Relaxed structures from a DFT study of a Si dangling bond (backed by three Si, a centre of the Pb family) near the interface of SiO2 on Si(111)

They can include metastable forms and reference structures, such as a clean host or a free molecule. Learned potentials proposed many of the starting structures, and made any amorphous part.

A periodic cell (H11O170Si364, net moment 1 μB), relaxed in HSE06:
545
Lattice="11.5491 13.3358 0 -11.5491 13.3358 0 -0.2515 0.7446 30.4363" pbc="T T T"
Si -2.005 3.619 0.562
Si -2.001 16.958 0.557
Si -0.102 0.284 0.703
Si 0.025 6.903 0.737
Si 3.751 6.933 0.735
Si -5.949 10.336 0.694
Si -1.966 10.261 0.68
Si 1.849 10.279 0.736
Si 5.601 10.337 0.695
Si -3.94 13.539 0.656
Si 7.608 13.544 0.66
Si -0.106 13.619 0.702
Si 0.026 20.239 0.737
Si 3.755 20.269 0.739
Si -1.963 23.599 0.68
Si 1.849 23.615 0.738
Si 1.954 3.458 0.761
Si -7.771 13.728 0.799
Si 3.779 13.73 0.799
Si 1.956 16.79 0.756
Si 5.675 16.936 0.838
Si -3.932 6.856 0.856
Si -5.87 16.929 0.903
Si -3.929 20.191 0.851
Si -3.961 9.171 1.357
Si 7.589 9.171 1.355
Si 1.851 12.523 1.45
Si -3.892 15.797 1.396
Si -0.089 15.843 1.45
Si 7.649 15.802 1.407
Si -0.09 2.507 1.453
Si 1.895 5.725 1.49
Si -1.938 5.804 1.486
Si -0.059 9.139 1.497
Si -7.797 9.153 1.526
Si 3.752 9.153 1.525
Si -9.697 12.522 1.454
Si -5.875 12.525 1.511
Si -2.006 12.474 1.479
Si 5.674 12.525 1.513
Si 9.544 12.478 1.477
Si -1.937 19.14 1.486
Si 1.896 19.059 1.487
Si -0.058 22.475 1.498
Si -5.888 19.158 1.575
Si 5.662 19.156 1.587
Si -7.733 15.836 1.771
Si 3.821 15.84 1.768
Si -0.081 2.493 3.828
Si -1.965 5.801 3.841
Si -0.074 9.142 3.846
Si -3.935 9.159 3.757
Si 7.614 9.159 3.756
Si -9.704 12.498 3.824
Si -2.003 12.481 3.834
Si 1.846 12.499 3.821
Si 9.546 12.482 3.832
Si -3.902 15.806 3.789
Si -0.079 15.829 3.826
Si 7.645 15.808 3.794
Si -1.965 19.137 3.84
Si -0.074 22.477 3.846
Si 1.87 5.777 3.852
Si -7.776 9.151 3.87
Si 3.772 9.152 3.869
Si -5.86 12.497 3.863
Si 5.689 12.498 3.865
Si 1.871 19.111 3.851
Si -5.867 19.16 3.912
Si 5.683 19.158 3.917
Si -7.765 15.821 4.061
Si 3.79 15.824 4.054
Si -3.908 4.698 4.602
Si -2.016 8.041 4.595
Si 1.85 8.017 4.615
Si -5.837 8.06 4.635
Si 5.712 8.062 4.636
Si -7.787 11.382 4.637
Si -3.928 11.364 4.606
Si -0.073 11.373 4.612
Si 3.761 11.383 4.637
Si 7.621 11.364 4.605
Si -1.991 14.703 4.619
Si 9.555 14.704 4.617
Si -3.91 18.033 4.594
Si -0.059 18.032 4.649
Si -2.016 21.376 4.595
Si 1.85 21.351 4.615
Si -0.074 24.709 4.612
Si -0.06 4.696 4.651
Si 3.778 4.722 4.726
Si -9.73 14.697 4.673
Si -5.805 14.703 4.673
Si 1.824 14.7 4.666
Si 5.744 14.702 4.678
Si 3.778 18.058 4.73
Si -3.911 4.707 6.961
Si -0.065 4.703 6.998
Si -2.007 8.039 6.967
Si 1.852 8.027 6.968
Si -5.838 8.054 6.99
Si 5.711 8.055 6.991
Si -7.781 11.377 6.996
Si -3.921 11.362 6.967
Si -0.078 11.372 6.969
Si 3.768 11.377 6.996
Si 7.629 11.362 6.967
Si -9.72 14.695 7.025
Si -5.822 14.697 7.016
Si -1.996 14.703 6.978
Si 1.831 14.696 7.02
Si 5.727 14.697 7.02
Si 9.551 14.704 6.977
Si -3.912 18.042 6.955
Si -0.065 18.038 6.997
Si -2.007 21.375 6.966
Si 1.852 21.363 6.968
Si -0.079 24.707 6.969
Si 3.779 4.715 7.051
Si 3.779 18.05 7.054
Si -0.095 0.244 7.792
Si -1.997 3.594 7.755
Si 1.849 3.59 7.791
Si -3.923 6.927 7.771
Si -0.073 6.933 7.758
Si 3.783 6.944 7.777
Si 1.837 10.249 7.751
Si -5.846 10.272 7.774
Si -1.996 10.26 7.765
Si 5.703 10.274 7.774
Si -7.77 13.599 7.787
Si -3.906 13.576 7.774
Si -0.092 13.581 7.791
Si 3.779 13.599 7.788
Si 7.643 13.576 7.775
Si -5.823 16.931 7.762
Si -1.998 16.93 7.752
Si 1.848 16.925 7.791
Si 5.726 16.931 7.765
Si -3.923 20.261 7.769
Si -0.074 20.268 7.758
Si 3.783 20.28 7.778
Si -1.996 23.595 7.765
Si 1.837 23.585 7.751
Si -1.998 3.6 10.102
Si 1.851 3.593 10.135
Si -3.925 6.932 10.136
Si -0.062 6.934 10.117
Si 3.782 6.932 10.122
Si 1.829 10.242 10.104
Si -5.845 10.27 10.13
Si -1.994 10.264 10.13
Si 5.704 10.27 10.13
Si -3.918 13.576 10.123
Si -0.098 13.579 10.146
Si 7.632 13.576 10.124
Si 11.45 13.579 10.147
Si -5.817 16.93 10.105
Si -1.998 16.936 10.1
Si 1.851 16.928 10.135
Si 5.732 16.93 10.107
Si -3.925 20.266 10.134
Si -0.062 20.269 10.117
Si 3.782 20.268 10.122
Si -1.994 23.6 10.13
Si 1.829 23.577 10.104
Si -7.772 13.599 10.152
Si 3.777 13.599 10.152
Si -0.088 2.482 10.885
Si -1.984 5.827 10.885
Si 1.864 5.817 10.911
Si -0.087 9.141 10.944
Si -7.782 9.156 10.878
Si -3.915 9.162 10.916
Si 3.767 9.156 10.877
Si -9.71 12.458 10.883
Si -5.841 12.484 10.934
Si 1.839 12.458 10.883
Si 5.708 12.484 10.934
Si -7.747 15.849 10.888
Si -3.901 15.8 10.885
Si -0.089 15.817 10.885
Si 3.802 15.849 10.889
Si 7.648 15.8 10.886
Si -5.855 19.141 10.909
Si 5.694 19.141 10.91
Si -1.984 19.162 10.884
Si 1.864 19.152 10.91
Si -3.915 22.497 10.914
Si -0.087 22.476 10.944
Si -2.021 12.475 10.961
Si 9.528 12.474 10.962
Si -0.083 2.484 13.226
Si -1.968 5.832 13.231
Si 3.76 9.152 13.215
Si -9.721 12.441 13.226
Si 1.829 12.442 13.226
Si -3.888 15.796 13.231
Si -0.084 15.82 13.225
Si 7.661 15.795 13.232
Si -7.732 15.877 13.233
Si 3.817 15.877 13.233
Si -1.968 19.167 13.23
Si 3.76 22.488 13.215
Si 1.875 5.815 13.27
Si -0.102 9.131 13.32
Si -3.912 9.166 13.276
Si -5.846 12.486 13.298
Si -2.047 12.484 13.333
Si 5.703 12.486 13.298
Si 9.502 12.483 13.334
Si -5.863 19.129 13.267
Si 5.687 19.13 13.268
Si 1.875 19.151 13.27
Si -3.912 22.501 13.275
Si -0.102 22.466 13.32
Si -9.663 14.705 13.833
Si 1.886 14.706 13.833
Si -3.885 4.694 13.93
Si -5.855 8.043 13.942
Si 5.694 8.042 13.941
Si -3.885 18.03 13.929
Si -0.054 4.701 14.018
Si 1.865 8.034 14.048
Si -7.783 11.357 14.021
Si 3.766 11.357 14.021
Si -5.832 14.738 14.021
Si 5.717 14.738 14.021
Si -0.054 18.037 14.018
Si 1.865 21.369 14.048
Si -2.038 8.012 14.131
Si -0.12 11.37 14.065
Si -1.976 14.721 14.112
Si 9.573 14.721 14.111
Si -2.038 21.347 14.13
Si -0.12 24.705 14.065
Si -3.961 11.354 14.182
Si 7.588 11.353 14.182
Si -7.78 18.063 14.179
Si 3.769 18.063 14.179
Si -9.623 14.681 16.114
Si 1.927 14.682 16.114
Si -3.861 17.994 16.242
Si 7.689 17.994 16.242
Si -5.86 8.041 16.256
Si 5.688 8.04 16.256
Si -0.022 4.711 16.364
Si 1.875 8.036 16.4
Si -7.816 11.343 16.365
Si 3.733 11.343 16.365
Si -0.18 11.363 16.421
Si -5.835 14.748 16.364
Si 5.714 14.748 16.363
Si -0.022 18.047 16.364
Si 1.876 21.372 16.4
Si -0.18 24.698 16.422
Si -2.076 7.949 16.527
Si -1.946 14.743 16.502
Si 9.603 14.743 16.502
Si -2.077 21.282 16.526
Si -4.009 11.333 16.6
Si 7.541 11.331 16.599
Si -7.781 18.071 16.622
Si 3.769 18.071 16.622
Si -7.752 13.584 17.021
Si 3.797 13.584 17.02
Si 1.815 3.451 17.143
Si 1.762 10.274 17.088
Si -11.479 13.623 17.055
Si 0.07 13.624 17.055
Si 1.816 16.786 17.143
Si 1.762 23.61 17.09
Si -1.934 3.679 17.23
Si -4.102 6.79 17.15
Si -0.042 6.926 17.165
Si -3.939 13.643 17.168
Si 7.61 13.642 17.165
Si -5.752 16.98 17.151
Si -1.934 17.015 17.229
Si 5.798 16.98 17.151
Si -4.103 20.125 17.15
Si -0.041 20.261 17.165
Si 3.85 7.054 17.3
Si -5.995 10.154 17.267
Si -2.067 10.17 17.304
Si 5.553 10.154 17.266
Si 3.851 20.39 17.3
Si -2.066 23.502 17.304
H -7.809 13.62 18.499
H 3.74 13.62 18.499
O -10.998 13.795 18.632
O 0.551 13.796 18.632
O 1.525 2.995 18.72
O -4.642 6.469 18.7
O 1.647 10.306 18.719
O 1.528 16.331 18.72
O -4.643 19.804 18.7
O 1.648 23.64 18.721
O -4.119 13.859 18.792
O 7.431 13.857 18.789
O -5.415 17.217 18.757
O 6.135 17.218 18.757
O -1.819 3.912 18.867
O 4.136 7.448 18.902
O -6.304 9.849 18.879
O 5.245 9.85 18.879
O -1.82 17.249 18.866
O 4.137 20.783 18.901
O -2.016 9.974 18.952
O -2.015 23.299 18.951
Si 0.172 6.822 19.495
Si -10.348 14.969 19.538
Si 1.203 14.97 19.538
Si 0.172 20.157 19.494
Si -4.99 18.511 19.644
Si 6.561 18.512 19.644
Si -7.007 8.729 19.847
Si 4.541 8.73 19.847
H 1.217 5.843 19.87
H 1.215 19.177 19.869
O -1.285 6.27 20.038
O -1.287 19.607 20.036
O 0.608 8.284 20.101
Si 1.617 9.562 20.142
O -3.579 11.687 20.117
O 7.973 11.681 20.107
O 0.609 21.619 20.101
Si 1.618 22.896 20.143
Si -2.025 4.823 20.202
Si -3.521 13.294 20.164
Si 8.029 13.287 20.159
Si -2.026 18.16 20.2
O -2.006 13.797 20.343
O 9.543 13.792 20.342
O -9.003 14.437 20.257
O 2.546 14.436 20.259
Si -2.652 10.393 20.376
Si -2.651 23.723 20.375
O -3.617 4.914 20.45
O 3.144 9.196 20.513
O -3.617 18.249 20.45
O 3.146 22.53 20.514
O 0.133 1.902 20.712
O 0.134 15.24 20.712
O -6.234 18.707 20.674
O 5.316 18.71 20.673
O -3.562 9.246 21.047
O -6.013 8.494 21.127
O 5.534 8.496 21.128
O -3.562 22.58 21.051
O 1.116 10.646 21.218
O 1.117 23.979 21.22
O -1.494 10.721 21.43
O -4.345 13.841 21.404
O 7.201 13.825 21.399
Si -0.903 14.231 21.43
Si 10.644 14.228 21.429
O -1.493 24.055 21.428
O -1.418 4.155 21.52
O -6.784 14.733 21.547
O 4.765 14.728 21.548
O -1.418 17.492 21.518
Si -8.381 14.805 21.692
Si 3.169 14.803 21.694
O -0.149 12.9 21.933
O -0.15 26.233 21.934
Si -4.832 9.153 22.045
Si 6.714 9.154 22.047
Si -0.116 11.29 22.016
Si -0.116 24.623 22.016
O -8.835 16.299 22.128
O 2.717 16.298 22.13
Si -6.358 18.84 22.283
Si 5.193 18.841 22.281
Si -5.522 14.218 22.397
Si 6.03 14.216 22.394
O 1.396 6.831 22.589
O -5.237 10.61 22.616
O 6.311 10.613 22.616
O -1.522 15.115 22.644
O 10.023 15.112 22.642
O 1.399 20.165 22.59
O -4.907 6.081 22.68
O -4.91 19.418 22.68
O 3.945 6.437 22.764
O -8.903 13.78 22.839
O 2.645 13.778 22.841
O 3.947 19.774 22.764
Si -1.119 3.34 22.866
Si -1.116 16.68 22.865
H 0.616 7.241 22.963
H 0.615 20.569 22.962
O -6.43 17.436 23.079
O 5.12 17.436 23.074
O 0.422 3.43 23.243
O 0.424 16.775 23.24
O -5.967 12.964 23.277
O 5.588 12.97 23.287
O -4.429 8.39 23.435
O -4.971 15.331 23.412
O 6.593 15.337 23.393
O -4.437 21.727 23.439
Si 1.985 3.389 23.516
O 0.015 10.838 23.546
Si 1.987 16.726 23.517
O 0.012 24.172 23.547
Si 2.554 6.343 23.611
Si 2.557 19.679 23.612
Si -5.507 11.561 23.887
Si 6.043 11.562 23.889
Si -4.515 6.883 24.008
Si -4.518 20.218 24.009
O -1.862 4.002 24.121
O 2.441 4.809 24.066
O -1.861 17.341 24.119
O 2.447 18.145 24.067
Si -5.566 16.612 24.163
Si 5.989 16.609 24.152
Si -9.278 14.042 24.4
Si 2.269 14.042 24.402
O -3.12 6.317 24.631
O -9.201 15.631 24.648
O 2.342 15.631 24.65
O -3.121 19.654 24.631
O -10.793 13.598 24.673
O 0.754 13.596 24.674
O -6.729 11.052 24.803
O 4.819 11.053 24.803
O -4.327 17.391 24.811
O 7.22 17.392 24.808
O -4.22 11.756 24.864
O 7.331 11.751 24.866
H -1.689 13.105 24.89
H 9.861 13.109 24.896
O 2.369 7.144 25.015
Si 0.72 10.581 24.962
O 2.299 10.879 24.956
O 2.372 20.481 25.016
Si 0.72 23.917 24.962
O 2.299 24.216 24.951
Si -2.905 4.752 25.066
Si -2.904 18.089 25.065
O -5.741 19.955 25.059
O 5.81 19.963 25.058
O 0.582 9.02 25.295
O -8.239 13.248 25.345
O 3.308 13.249 25.347
O 0.585 22.356 25.298
O -6.533 16.217 25.391
O 5.02 16.195 25.373
Si -8.003 11.665 25.582
Si 3.546 11.666 25.584
Si -0.434 13.063 25.636
Si -0.43 26.402 25.637
O 0.006 11.546 26.042
O 0.01 24.884 26.042
Si 1.467 7.935 26.096
Si 1.471 21.271 26.097
Si -4.016 11.982 26.457
Si 7.535 11.977 26.459
O -2.454 4.641 26.615
O -2.45 17.977 26.613
Si -5.809 19.619 26.646
Si 5.736 19.612 26.641
O -4.038 13.548 26.845
O 7.51 13.542 26.85
O -2.617 11.305 26.911
O 8.937 11.305 26.912
Si 5.09 16.597 26.936
O 0.34 7.135 26.965
O -0.572 13.963 26.958
O 10.986 13.966 26.959
Si -6.45 16.612 26.955
O 5.794 18.052 27.036
O 0.344 20.471 26.965
O -5.736 18.063 27.059
O -4.508 7.031 27.172
O 2.466 8.588 27.191
O -7.789 11.454 27.174
O 3.763 11.457 27.176
O -4.51 20.392 27.165
O 2.469 21.924 27.193
O 4.367 6.812 27.272
O -5.191 11.263 27.268
O 6.362 11.254 27.268
O 4.367 20.146 27.272
O -7.896 16.682 27.64
O 3.639 16.659 27.614
O -5.619 15.481 27.738
O 5.924 15.475 27.728
O -0.61 3.151 27.806
O -0.923 9.376 27.796
O -3.052 15.743 27.816
O 8.493 15.741 27.811
O -0.606 16.484 27.802
O -0.916 22.714 27.799
Si -2.124 3.704 27.895
O -9.967 15.13 27.926
O 1.577 15.112 27.938
Si -2.118 17.041 27.893
Si -0.013 1.665 28.05
Si 3.756 8.088 28.026
O -6.665 9.237 28.029
O 4.878 9.237 28.035
Si -6.538 10.841 28.005
Si 5.012 10.841 28.007
Si -4.241 14.691 27.967
Si 7.304 14.69 27.966
Si 3.761 21.423 28.027
O -2.079 7.054 28.099
Si -0.643 7.791 28.08
Si -2.241 10.275 28.096
Si -0.02 14.994 28.051
O -2.078 20.394 28.089
Si -0.64 21.128 28.078
Si -2.232 23.616 28.1
Si -3.574 7.631 28.304
O -3.479 9.24 28.257
Si -3.571 20.974 28.302
O -3.471 22.583 28.269
Si -8.853 15.982 28.721
Si 2.695 15.973 28.715
O -2.321 4.421 29.339
O -2.311 17.763 29.334
O -0.433 1.087 29.497
O 0.006 7.622 29.541
O 3.376 7.688 29.531
O -2.076 11.096 29.472
O -6.485 11.352 29.526
O 5.069 11.356 29.526
O -4.231 14.071 29.455
O 7.312 14.08 29.458
O -0.45 14.42 29.497
O 0.005 20.955 29.541
O 3.387 21.024 29.534
O -2.065 24.44 29.473
O 1.983 3.816 29.606
O -8.043 14.913 29.639
O 3.516 14.915 29.638
O 1.992 17.149 29.601
O -4.26 7.228 29.691
H 1.612 10.985 29.682
O -4.254 20.561 29.686
H 1.612 24.323 29.683
H 5.263 17.695 29.795
